Relaxed crystal structures

Cs2TlVF6 (Fm-3m), relaxed in PBE:
{"group": "Fm-3m", "cell": {"a": 9.39}, "sites": [["Cs", "8c", 0.25, 0.25, 0.25], ["Tl", "4a", 0, 0, 0], ["V", "4b", 0.5, 0.5, 0.5], ["F", "24e", 0.2903, 0, 0]]}

Cs2TlCrF6 (Fm-3m), relaxed in PBE:
{"group": "Fm-3m", "cell": {"a": 9.331}, "sites": [["Cs", "8c", 0.25, 0.25, 0.25], ["Tl", "4a", 0, 0, 0], ["Cr", "4b", 0.5, 0.5, 0.5], ["F", "24e", 0.2918, 0, 0]]}

NaTl2CrF6 (Fm-3m), relaxed in PBE:
{"group": "Fm-3m", "cell": {"a": 8.595}, "sites": [["Tl", "8c", 0.25, 0.25, 0.25], ["Na", "4a", 0, 0, 0], ["Cr", "4b", 0.5, 0.5, 0.5], ["F", "24e", 0.2742, 0, 0]]}

Tl2AgCrF6 (Fm-3m), relaxed in PBE:
{"group": "Fm-3m", "cell": {"a": 8.775}, "sites": [["Tl", "8c", 0.25, 0.25, 0.25], ["Ag", "4a", 0, 0, 0], ["Cr", "4b", 0.5, 0.5, 0.5], ["F", "24e", 0.2793, 0, 0]]}

Tl2NiVF6 (I4/mmm), relaxed in PBE:
{"group": "I4/mmm", "cell": {"a": 6.078, "c": 8.213}, "sites": [["Tl", "4d", 0, 0.5, 0.25], ["Ni", "2a", 0, 0, 0], ["V", "2b", 0, 0, 0.5], ["F", "4e", 0, 0, 0.2464], ["F", "8h", 0.2667, 0.2667, 0]]}

Tl2MnVCl6 (Fm-3m), relaxed in PBE:
{"group": "Fm-3m", "cell": {"a": 10.018}, "sites": [["Tl", "8c", 0.25, 0.25, 0.25], ["Mn", "4a", 0, 0, 0], ["V", "4b", 0.5, 0.5, 0.5], ["Cl", "24e", 0.2522, 0, 0]]}

Tl2NiMnO6 (Fm-3m), relaxed in PBE:
{"group": "Fm-3m", "cell": {"a": 7.649}, "sites": [["Tl", "8c", 0.25, 0.25, 0.25], ["Ni", "4a", 0, 0, 0], ["Mn", "4b", 0.5, 0.5, 0.5], ["O", "24e", 0.2512, 0, 0]]}

Cs2TlMnF6 (Fm-3m), relaxed in PBE:
{"group": "Fm-3m", "cell": {"a": 9.368}, "sites": [["Cs", "8c", 0.25, 0.25, 0.25], ["Tl", "4a", 0, 0, 0], ["Mn", "4b", 0.5, 0.5, 0.5], ["F", "24e", 0.2899, 0, 0]]}

Cs2TlCrCl6 (Fm-3m), relaxed in PBE:
{"group": "Fm-3m", "cell": {"a": 10.899}, "sites": [["Cs", "8c", 0.25, 0.25, 0.25], ["Tl", "4a", 0, 0, 0], ["Cr", "4b", 0.5, 0.5, 0.5], ["Cl", "24e", 0.2822, 0, 0]]}
